Relaxed structures: I4/mmm MoSi2(101) on P63mc AlN(0001)B

5 cells of MoSi2(101) on 8 of AlN(0001)B, with [1-3-1] along [11-20]; the film is strained by +3.7% and −4.8% in the plane and +0.1% along its normal. The learned potential PET-MAD placed the film on the substrate, for up to three pairs of terminations. DFT then relaxed up to 6 Å on each side of the interface, with the rest of the substrate held and the rest of the film rigid, and the same atoms of each slab alone.

The interface (72 Al, 20 Mo, 72 N and 40 Si atoms), relaxed in r2SCAN+rVV10:
204
Lattice="6.2031 0 0 0 10.7442 0 0 0 48" pbc="T T F"
N 3.1 5.369 7.102
N 6.202 10.741 7.102
Al 1.361 0.788 8.186
Al 4.839 0.787 8.185
Al 3.099 3.798 8.186
Al 1.738 6.159 8.185
Al 4.463 6.16 8.186
Al 6.201 9.17 8.186
N 3.099 1.789 8.55
N 6.201 7.161 8.55
Al 6.2 3.582 8.812
Al 3.099 8.954 8.812
N 6.2 1.818 9.019
N 1.525 4.463 9.02
N 4.672 4.463 9.021
N 3.099 7.19 9.019
N 1.571 9.835 9.021
N 4.627 9.835 9.02
Al 3.1 1.791 10.661
Al 6.201 7.163 10.661
Al 6.202 1.767 10.885
Al 1.572 4.49 10.886
Al 4.63 4.489 10.887
Al 3.1 7.139 10.885
Al 1.529 9.861 10.887
Al 4.673 9.862 10.886
N 1.576 0.911 11.41
N 4.624 0.911 11.411
N 3.1 3.551 11.411
N 6.202 3.581 11.428
N 1.522 6.283 11.411
N 4.677 6.283 11.41
N 6.202 8.923 11.411
N 3.101 8.953 11.428
Al 1.551 0.895 13.313
Al 4.652 0.895 13.313
Al 0 3.581 13.313
Al 3.102 3.581 13.313
Al 1.551 6.267 13.313
Al 4.652 6.267 13.313
Al 0 8.954 13.313
Al 3.102 8.954 13.313
N 0 1.791 13.902
N 3.102 1.791 13.902
N 1.551 4.477 13.902
N 4.652 4.477 13.902
N 0 7.163 13.902
N 3.102 7.163 13.902
N 1.551 9.849 13.902
N 4.652 9.849 13.902
Al 0 1.791 15.799
Al 3.102 1.791 15.799
Al 1.551 4.477 15.799
Al 4.652 4.477 15.799
Al 0 7.163 15.799
Al 3.102 7.163 15.799
Al 1.551 9.849 15.799
Al 4.652 9.849 15.799
N 1.551 0.895 16.388
N 4.652 0.895 16.388
N 0 3.581 16.388
N 3.102 3.581 16.388
N 1.551 6.267 16.388
N 4.652 6.267 16.388
N 0 8.954 16.388
N 3.102 8.954 16.388
Al 1.551 0.895 18.285
Al 4.652 0.895 18.285
Al 0 3.581 18.285
Al 3.102 3.581 18.285
Al 1.551 6.267 18.285
Al 4.652 6.267 18.285
Al 0 8.954 18.285
Al 3.102 8.954 18.285
N 0 1.791 18.874
N 3.102 1.791 18.874
N 1.551 4.477 18.874
N 4.652 4.477 18.874
N 0 7.163 18.874
N 3.102 7.163 18.874
N 1.551 9.849 18.874
N 4.652 9.849 18.874
Al 0 1.791 20.771
Al 3.102 1.791 20.771
Al 1.551 4.477 20.771
Al 4.652 4.477 20.771
Al 0 7.163 20.771
Al 3.102 7.163 20.771
Al 1.551 9.849 20.771
Al 4.652 9.849 20.771
N 1.551 0.895 21.36
N 4.652 0.895 21.36
N 0 3.581 21.36
N 3.102 3.581 21.36
N 1.551 6.267 21.36
N 4.652 6.267 21.36
N 0 8.954 21.36
N 3.102 8.954 21.36
Al 1.551 0.895 23.257
Al 4.652 0.895 23.257
Al 0 3.581 23.257
Al 3.102 3.581 23.257
Al 1.551 6.267 23.257
Al 4.652 6.267 23.257
Al 0 8.954 23.257
Al 3.102 8.954 23.257
N 1.553 4.469 23.799
N 4.651 4.484 23.817
N 3.103 7.175 23.848
N 6.191 7.173 23.836
N 3.118 1.789 23.874
N 6.202 1.782 23.863
N 1.55 9.84 23.868
N 4.647 9.85 23.904
Al 1.548 4.467 25.664
Al 4.644 4.503 25.689
Al 3.076 7.176 25.742
Al 6.16 7.181 25.724
Al 0.015 1.768 25.769
Al 3.172 1.788 25.787
Al 1.549 9.844 25.765
Al 4.645 9.863 25.832
N 6.185 3.597 26.238
N 1.508 6.258 26.18
N 1.603 0.887 26.307
N 3.11 3.618 26.29
N 4.617 6.273 26.314
N 6.202 8.959 26.409
N 4.71 0.877 26.496
N 3.078 8.957 26.458
Al 1.398 6.044 28.02
Al 0.107 3.659 28.104
Al 1.67 0.989 28.155
Al 3.058 3.731 28.185
Al 4.592 6.268 28.223
Al 6.178 8.807 28.314
Al 2.964 8.813 28.375
Al 4.833 1.081 28.538
N 3.18 1.946 28.657
N 0.26 1.978 28.736
N 2.887 6.934 28.666
N 6.192 7.014 28.698
N 4.691 4.486 28.847
N 1.449 9.959 28.98
Si 4.599 9.095 30.212
Si 3.237 2.213 30.433
Si 5.761 4.585 30.435
Si 2.314 6.791 30.389
Si 0.736 0.115 30.486
Mo 0.929 2.552 31.147
Mo 6.053 6.961 31.098
Mo 3.507 4.736 31.204
Mo 2.315 9.112 31.259
Mo 4.746 0.485 31.371
Si 2.43 0.752 32.221
Si 4.905 2.894 32.167
Si 1.263 5.088 32.159
Si 3.785 7.263 32.2
Si 6.189 9.347 32.241
Si 2.622 3.222 33.114
Si 5.133 5.374 33.1
Si 1.427 7.517 33.1
Si 0.157 1.089 33.184
Si 3.899 9.673 33.181
Mo 0.341 3.522 34.119
Mo 2.832 5.67 34.129
Mo 5.327 7.797 34.138
Mo 4.051 1.375 34.181
Mo 1.592 9.956 34.166
Si 4.239 3.81 35.139
Si 0.529 5.949 35.142
Si 1.755 1.663 35.159
Si 3.005 8.094 35.15
Si 5.485 10.253 35.161
Si 5.669 1.977 36.12
Si 1.947 4.126 36.12
Si 4.428 6.275 36.12
Si 0.706 8.424 36.12
Si 3.188 10.573 36.12
Mo 0.88 0.126 37.089
Mo 3.361 2.275 37.089
Mo 5.843 4.423 37.089
Mo 2.121 6.572 37.089
Mo 4.602 8.721 37.089
Si 4.779 0.415 38.122
Si 1.057 2.564 38.122
Si 3.539 4.713 38.122
Si 6.02 6.862 38.122
Si 2.298 9.01 38.122
Si 2.486 0.719 39.082
Si 4.967 2.867 39.082
Si 1.245 5.016 39.082
Si 3.726 7.165 39.082
Si 0.004 9.314 39.082
Mo 0.194 0.984 40.007
Mo 2.676 3.133 40.007
Mo 5.157 5.282 40.007
Mo 1.435 7.431 40.007
Mo 3.916 9.579 40.007
Si 4.083 1.239 40.904
Si 0.361 3.388 40.904
Si 2.843 5.537 40.904
Si 5.324 7.685 40.904
Si 1.602 9.834 40.904

The strained slab of I4/mmm MoSi2(101) alone (20 Mo and 40 Si atoms), relaxed in r2SCAN+rVV10:
60
Lattice="6.2031 0 0 0 10.7442 0 0 0 24" pbc="T T F"
Si 2.755 1.163 6.725
Si 5.236 3.312 6.725
Si 1.514 5.46 6.725
Si 3.996 7.609 6.725
Si 0.274 9.758 6.725
Mo 0.45 1.412 7.624
Mo 2.932 3.561 7.624
Mo 5.413 5.71 7.624
Mo 1.691 7.859 7.624
Mo 4.172 10.007 7.624
Si 4.372 1.68 8.541
Si 0.65 3.829 8.541
Si 3.131 5.978 8.541
Si 5.612 8.127 8.541
Si 1.89 10.275 8.541
Si 2.076 1.985 9.492
Si 4.557 4.134 9.492
Si 0.835 6.283 9.492
Si 3.316 8.431 9.492
Si 5.798 10.58 9.492
Mo 3.492 0.128 10.533
Mo 5.973 2.277 10.533
Mo 2.251 4.426 10.533
Mo 4.733 6.574 10.533
Mo 1.011 8.723 10.533
Si 1.186 0.414 11.506
Si 3.667 2.563 11.506
Si 6.149 4.712 11.506
Si 2.427 6.861 11.506
Si 4.908 9.01 11.506
Si 5.097 0.734 12.483
Si 1.375 2.883 12.483
Si 3.857 5.032 12.483
Si 0.135 7.18 12.483
Si 2.616 9.329 12.483
Mo 2.79 1.031 13.452
Mo 5.271 3.18 13.452
Mo 1.549 5.329 13.452
Mo 4.03 7.478 13.452
Mo 0.308 9.626 13.452
Si 0.486 1.321 14.485
Si 2.967 3.469 14.485
Si 5.448 5.618 14.485
Si 1.726 7.767 14.485
Si 4.208 9.916 14.485
Si 4.395 1.624 15.446
Si 0.673 3.773 15.446
Si 3.155 5.922 15.446
Si 5.636 8.07 15.446
Si 1.914 10.219 15.446
Mo 2.104 1.889 16.371
Mo 4.585 4.038 16.371
Mo 0.863 6.187 16.371
Mo 3.345 8.336 16.371
Mo 5.826 10.485 16.371
Si 5.993 2.144 17.268
Si 2.271 4.293 17.268
Si 4.752 6.442 17.268
Si 1.03 8.591 17.268
Si 3.512 10.74 17.268

The interface (72 Al, 20 Mo, 72 N and 40 Si atoms), relaxed in r2SCAN+rVV10:
204
Lattice="6.2031 0 0 0 10.7442 0 0 0 46.08" pbc="T T F"
Al 1.517 0.88 6.539
Al 4.677 0.877 6.538
Al 3.097 3.615 6.538
Al 1.576 6.249 6.538
Al 4.619 6.252 6.539
Al 6.199 8.987 6.538
N 6.198 1.747 6.792
N 3.099 1.79 6.76
N 1.583 4.497 6.793
N 4.606 4.501 6.794
N 3.096 7.119 6.792
N 6.2 7.162 6.76
N 1.505 9.873 6.794
N 4.684 9.869 6.793
Al 6.202 1.835 8.649
Al 1.512 4.454 8.649
Al 4.692 4.454 8.649
Al 3.101 7.207 8.649
Al 1.59 9.826 8.649
Al 4.613 9.826 8.649
Al 3.101 1.791 8.771
Al 0 7.164 8.771
N 1.55 0.896 9.261
N 4.652 0.895 9.262
N 0.001 3.58 9.308
N 3.101 3.581 9.262
N 1.55 6.267 9.262
N 4.652 6.268 9.261
N 3.102 8.952 9.308
N 6.202 8.953 9.262
Al 1.551 0.895 11.172
Al 4.652 0.895 11.172
Al 0 3.581 11.172
Al 3.102 3.581 11.172
Al 1.551 6.267 11.172
Al 4.652 6.267 11.172
Al 0 8.954 11.172
Al 3.102 8.954 11.172
N 0 1.791 11.761
N 3.102 1.791 11.761
N 1.551 4.477 11.761
N 4.652 4.477 11.761
N 0 7.163 11.761
N 3.102 7.163 11.761
N 1.551 9.849 11.761
N 4.652 9.849 11.761
Al 0 1.791 13.658
Al 3.102 1.791 13.658
Al 1.551 4.477 13.658
Al 4.652 4.477 13.658
Al 0 7.163 13.658
Al 3.102 7.163 13.658
Al 1.551 9.849 13.658
Al 4.652 9.849 13.658
N 1.551 0.895 14.247
N 4.652 0.895 14.247
N 0 3.581 14.247
N 3.102 3.581 14.247
N 1.551 6.267 14.247
N 4.652 6.267 14.247
N 0 8.954 14.247
N 3.102 8.954 14.247
Al 1.551 0.895 16.144
Al 4.652 0.895 16.144
Al 0 3.581 16.144
Al 3.102 3.581 16.144
Al 1.551 6.267 16.144
Al 4.652 6.267 16.144
Al 0 8.954 16.144
Al 3.102 8.954 16.144
N 0 1.791 16.733
N 3.102 1.791 16.733
N 1.551 4.477 16.733
N 4.652 4.477 16.733
N 0 7.163 16.733
N 3.102 7.163 16.733
N 1.551 9.849 16.733
N 4.652 9.849 16.733
Al 0 1.791 18.63
Al 3.102 1.791 18.63
Al 1.551 4.477 18.63
Al 4.652 4.477 18.63
Al 0 7.163 18.63
Al 3.102 7.163 18.63
Al 1.551 9.849 18.63
Al 4.652 9.849 18.63
N 1.551 0.895 19.218
N 4.652 0.895 19.218
N 0 3.581 19.218
N 3.102 3.581 19.218
N 1.551 6.267 19.218
N 4.652 6.267 19.218
N 0 8.954 19.218
N 3.102 8.954 19.218
Al 1.551 0.895 21.116
Al 4.652 0.895 21.116
Al 0 3.581 21.116
Al 3.102 3.581 21.116
Al 1.551 6.267 21.116
Al 4.652 6.267 21.116
Al 0 8.954 21.116
Al 3.102 8.954 21.116
N 0 1.791 21.704
N 3.102 1.791 21.704
N 1.551 4.477 21.704
N 4.652 4.477 21.704
N 0 7.163 21.704
N 3.102 7.163 21.704
N 1.551 9.849 21.704
N 4.652 9.849 21.704
Al 3.108 1.77 23.609
Al 6.192 1.769 23.586
Al 1.542 4.483 23.59
Al 4.61 4.479 23.566
Al 0.02 7.167 23.605
Al 3.105 7.175 23.601
Al 1.57 9.855 23.599
Al 4.655 9.867 23.622
N 6.165 3.58 24.087
N 1.543 0.901 24.227
N 3.074 3.558 24.186
N 1.574 6.264 24.23
N 4.657 6.264 24.175
N 0.018 8.97 24.156
N 3.11 8.955 24.226
N 4.661 0.911 24.267
Al 6.11 3.574 25.905
Al 4.684 6.293 26.049
Al 0.011 9.01 26.028
Al 1.515 0.91 26.136
Al 2.997 3.516 26.065
Al 3.174 8.993 26.148
Al 1.57 6.254 26.153
Al 4.714 0.885 26.251
N 1.424 4.4 26.597
N 4.557 4.45 26.554
N 0.019 7.218 26.584
N 3.18 7.164 26.75
N 4.718 9.842 26.705
N 1.572 9.856 26.695
N 3.092 1.727 26.771
N 0.042 1.929 26.778
Al 0.962 3.403 28.221
Si 4.484 4.315 28.307
Al 6.049 7.646 28.395
Si 1.623 9.951 28.535
Si 2.939 1.398 28.615
Si 3.551 7.298 28.578
Si 1.579 5.537 29.36
Mo 4.089 9.899 29.68
Mo 0.537 1.268 29.814
Mo 2.918 3.564 29.972
Mo 5.422 5.669 29.984
Mo 1.708 7.826 30.045
Si 4.449 1.656 30.702
Si 0.582 3.702 30.873
Si 5.573 8.135 30.882
Si 1.941 10.305 30.949
Si 3.188 5.996 31.037
Si 5.783 10.558 31.692
Si 2.112 1.951 31.795
Si 3.342 8.463 31.842
Si 4.561 4.093 31.855
Si 0.83 6.255 31.934
Mo 3.531 0.117 32.81
Mo 5.989 2.249 32.839
Mo 1.014 8.73 32.848
Mo 2.263 4.4 32.879
Mo 4.747 6.575 32.878
Si 1.2 0.407 33.825
Si 3.684 2.536 33.833
Si 6.155 4.676 33.85
Si 4.926 9.016 33.847
Si 2.437 6.86 33.867
Si 5.108 0.723 34.82
Si 1.386 2.871 34.82
Si 3.868 5.02 34.82
Si 0.146 7.169 34.82
Si 2.627 9.318 34.82
Mo 2.801 1.02 35.789
Mo 5.282 3.168 35.789
Mo 1.56 5.317 35.789
Mo 4.042 7.466 35.789
Mo 0.32 9.615 35.789
Si 0.497 1.309 36.822
Si 2.978 3.458 36.822
Si 5.459 5.607 36.822
Si 1.737 7.756 36.822
Si 4.219 9.904 36.822
Si 4.406 1.613 37.783
Si 0.684 3.761 37.783
Si 3.166 5.91 37.783
Si 5.647 8.059 37.783
Si 1.925 10.208 37.783
Mo 2.115 1.878 38.708
Mo 4.596 4.027 38.708
Mo 0.874 6.176 38.708
Mo 3.356 8.325 38.708
Mo 5.837 10.473 38.708
Si 6.004 2.133 39.605
Si 2.282 4.282 39.605
Si 4.763 6.431 39.605
Si 1.042 8.579 39.605
Si 3.523 10.728 39.605
